Relaxed structures: P-4m2 AlGaAs2(112) [zincblende (110)] on R32 Ga7Te10(01-12)

3 cells of AlGaAs2(112) on 1 of Ga7Te10(01-12), with [20-1] along [01-1-1]; the film is strained by +4.3% and +3.8% in the plane and −1.9% along its normal. The learned potential PET-MAD placed the film on the substrate, for up to three pairs of terminations. DFT then relaxed up to 6 Å on each side of the interface, with the rest of the substrate held and the rest of the film rigid, and the same atoms of each slab alone.

The strained slab of P-4m2 AlGaAs2(112) [zincblende (110)] alone (33 Al, 66 As and 33 Ga atoms), relaxed in r2SCAN+rVV10:
132
Lattice="10.2237 0 0 0 14.3833 0 0 0 33.6" pbc="T T F"
As 9.721 0.15 6.816
As 6.298 2.529 6.825
As 2.905 4.944 6.816
As 9.706 7.324 6.825
As 6.313 9.739 6.816
As 2.89 12.118 6.826
Al 7.351 0.399 7.481
Ga 3.931 2.8 7.469
Al 0.535 5.193 7.481
Ga 7.339 7.595 7.469
Al 3.943 9.987 7.481
Ga 0.523 12.389 7.469
As 2.813 1.214 8.95
Ga 0.283 1.252 8.886
Al 7.098 3.647 8.869
As 9.622 3.61 8.937
Ga 3.691 6.045 8.886
As 6.22 6.009 8.95
Al 0.283 8.442 8.869
As 2.806 8.404 8.937
Ga 7.099 10.84 8.886
As 9.628 10.803 8.95
Al 3.691 13.236 8.869
As 6.215 13.199 8.937
As 9.651 0.046 10.903
Ga 7.107 0.074 10.923
Al 3.706 2.469 10.919
As 6.242 2.458 10.893
As 2.835 4.84 10.904
Ga 0.291 4.869 10.923
Al 7.114 7.263 10.919
As 9.65 7.253 10.893
As 6.243 9.635 10.904
Ga 3.699 9.663 10.922
As 2.834 12.047 10.893
Al 0.298 12.058 10.919
As 2.816 1.248 12.868
Al 0.289 1.265 12.869
As 9.638 3.627 12.876
Ga 7.1 3.664 12.875
As 6.224 6.042 12.868
Al 3.697 6.059 12.869
As 2.822 8.421 12.876
Ga 0.284 8.459 12.875
As 9.632 10.837 12.868
Al 7.105 10.854 12.869
As 6.23 13.216 12.876
Ga 3.692 13.253 12.875
As 9.638 0.045 14.831
Al 7.111 0.062 14.832
As 6.237 2.424 14.839
Ga 3.699 2.462 14.838
As 2.822 4.839 14.831
Al 0.295 4.856 14.832
As 9.644 7.218 14.839
Ga 7.106 7.256 14.838
As 6.23 9.634 14.831
Al 3.703 9.65 14.832
As 2.829 12.013 14.839
Ga 0.291 12.05 14.838
As 2.835 1.221 16.802
Ga 0.297 1.258 16.801
As 9.644 3.636 16.794
Al 7.117 3.653 16.795
As 6.243 6.016 16.802
Ga 3.705 6.053 16.801
Al 0.302 8.447 16.795
As 2.829 8.431 16.794
Ga 7.113 10.847 16.801
As 9.651 10.81 16.802
Al 3.709 13.242 16.795
As 6.237 13.225 16.794
As 9.657 0.018 18.765
Ga 7.119 0.056 18.764
As 6.243 2.433 18.757
Al 3.716 2.45 18.758
Ga 0.303 4.85 18.764
As 2.841 4.813 18.765
Al 7.124 7.245 18.758
As 9.651 7.228 18.757
Ga 3.711 9.644 18.764
As 6.249 9.607 18.765
Al 0.308 12.039 18.758
As 2.835 12.022 18.757
Al 0.314 1.247 20.721
As 2.841 1.23 20.72
Ga 7.125 3.647 20.727
As 9.663 3.61 20.728
Al 3.722 6.042 20.721
As 6.249 6.025 20.72
Ga 0.309 8.441 20.727
As 2.847 8.404 20.728
Al 7.13 10.836 20.721
As 9.657 10.819 20.72
Ga 3.717 13.236 20.727
As 6.255 13.198 20.728
As 9.661 0.044 22.686
Al 7.126 0.059 22.669
As 6.269 2.439 22.708
Ga 3.726 2.461 22.68
As 2.845 4.838 22.686
Al 0.31 4.854 22.669
As 9.677 7.234 22.708
Ga 7.134 7.256 22.68
Al 3.718 9.648 22.669
As 6.253 9.633 22.686
As 2.862 12.028 22.708
Ga 0.318 12.05 22.68
As 9.641 3.611 24.637
As 2.825 8.406 24.637
As 6.233 13.2 24.637
Ga 0.299 1.245 24.71
As 2.826 1.207 24.662
Al 7.114 3.649 24.726
Ga 3.707 6.039 24.71
As 6.234 6.002 24.662
Al 0.298 8.444 24.726
Ga 7.114 10.834 24.71
As 9.642 10.796 24.662
Al 3.706 13.238 24.726
Ga 7.365 0.382 26.134
Al 3.945 2.787 26.138
Ga 0.549 5.176 26.134
Al 7.353 7.582 26.138
Ga 3.957 9.971 26.134
Al 0.537 12.376 26.138
As 9.736 0.151 26.787
As 6.318 2.524 26.768
As 2.92 4.945 26.787
As 9.726 7.318 26.768
As 6.328 9.74 26.787
As 2.91 12.113 26.768
